Relaxed structures: Fr2HCl

One point defect at a time was put into Fr2HCl: Cl vacancy; Fr vacancy; Fr interstitial. The perfect cell has 28 atoms. Its lattice was held, and the atoms relaxed.

A neutral Cl vacancy in Fr2HCl (R-3m), 28-atom cell, spin-polarized, relaxed in r2SCAN:
{"group": "R-3", "cell": {"a": 12.778, "c": 23.965}, "sites": [["Cl", "18f", 0.0474, 0.2376, 0.1668], ["Fr", "6c", 0, 0, 0.2584], ["Fr", "18f", 0.0474, 0.2379, 0.9247], ["Fr", "18f", 0.0479, 0.24, 0.4085], ["H", "3a", 0, 0, 0], ["H", "18f", 0.0472, 0.2388, 0.667]]}

A neutral Cl vacancy in Fr2HCl (R-3m), 28-atom cell, spin-polarized, relaxed in PBEsol:
{"group": "R-3", "cell": {"a": 12.536, "c": 23.525}, "sites": [["Cl", "18f", 0.0483, 0.2386, 0.1669], ["Fr", "6c", 0, 0, 0.2586], ["Fr", "18f", 0.0477, 0.238, 0.9249], ["Fr", "18f", 0.0477, 0.2413, 0.4081], ["H", "3a", 0, 0, 0], ["H", "18f", 0.0456, 0.2387, 0.6671]]}

A neutral Fr vacancy in Fr2HCl (R-3m), 28-atom cell, spin-polarized, relaxed in r2SCAN:
{"group": "R3", "cell": {"a": 12.778, "c": 23.965}, "sites": [["Cl", "3a", 0, 0, 0.7853], ["Cl", "9b", 0.0499, 0.2371, 0.4537], ["Cl", "9b", 0.1302, 0.725, 0.7893], ["Fr", "3a", 0, 0, 0.5444], ["Fr", "9b", 0.0454, 0.2398, 0.696], ["Fr", "9b", 0.0544, 0.2328, 0.2037], ["Fr", "9b", 0.1402, 0.7171, 0.0297], ["Fr", "9b", 0.154, 0.719, 0.5481], ["H", "3a", 0, 0, 0.2861], ["H", "9b", 0.0562, 0.2654, 0.9455], ["H", "9b", 0.1394, 0.7099, 0.2861]]}

A neutral Fr vacancy in Fr2HCl (R-3m), 28-atom cell, spin-polarized, relaxed in PBEsol:
{"group": "R3", "cell": {"a": 12.536, "c": 23.525}, "sites": [["Cl", "3a", 0, 0, 0.6425], ["Cl", "9b", 0.0499, 0.2372, 0.3106], ["Cl", "9b", 0.1301, 0.724, 0.6464], ["Fr", "3a", 0, 0, 0.4015], ["Fr", "9b", 0.0467, 0.2411, 0.553], ["Fr", "9b", 0.0537, 0.2328, 0.0615], ["Fr", "9b", 0.1404, 0.7174, 0.8864], ["Fr", "9b", 0.1537, 0.7186, 0.4055], ["H", "3a", 0, 0, 0.1433], ["H", "9b", 0.0561, 0.266, 0.8025], ["H", "9b", 0.1399, 0.7101, 0.1434]]}

A neutral Fr interstitial in Fr2HCl (R-3m), 28-atom cell, spin-polarized, relaxed in r2SCAN:
{"group": "R3", "cell": {"a": 12.778, "c": 23.965}, "sites": [["Cl", "3a", 0, 0, 0.7949], ["Cl", "9b", 0.0671, 0.2398, 0.4472], ["Cl", "9b", 0.1303, 0.7087, 0.7795], ["Fr", "3a", 0, 0, 0.0124], ["Fr", "3a", 0, 0, 0.1731], ["Fr", "3a", 0, 0, 0.54], ["Fr", "9b", 0.0298, 0.4252, 0.8837], ["Fr", "9b", 0.0478, 0.2279, 0.6993], ["Fr", "9b", 0.1283, 0.7021, 0.5453], ["Fr", "9b", 0.1543, 0.7268, 0.0228], ["H", "3a", 0, 0, 0.2919], ["H", "9b", 0.0285, 0.2281, 0.9533], ["H", "9b", 0.1521, 0.7082, 0.2854]]}

A neutral Fr interstitial in Fr2HCl (R-3m), 28-atom cell, spin-polarized, relaxed in PBEsol:
{"group": "R3", "cell": {"a": 12.536, "c": 23.525}, "sites": [["Cl", "3a", 0, 0, 0.6518], ["Cl", "9b", 0.0655, 0.2391, 0.3047], ["Cl", "9b", 0.129, 0.7087, 0.6366], ["Fr", "3a", 0, 0, 0.0289], ["Fr", "3a", 0, 0, 0.3981], ["Fr", "3a", 0, 0, 0.8687], ["Fr", "9b", 0.0309, 0.4259, 0.7415], ["Fr", "9b", 0.0478, 0.2282, 0.5561], ["Fr", "9b", 0.1285, 0.7031, 0.4026], ["Fr", "9b", 0.154, 0.7256, 0.8796], ["H", "3a", 0, 0, 0.1479], ["H", "9b", 0.0297, 0.2285, 0.8104], ["H", "9b", 0.152, 0.7089, 0.1429]]}
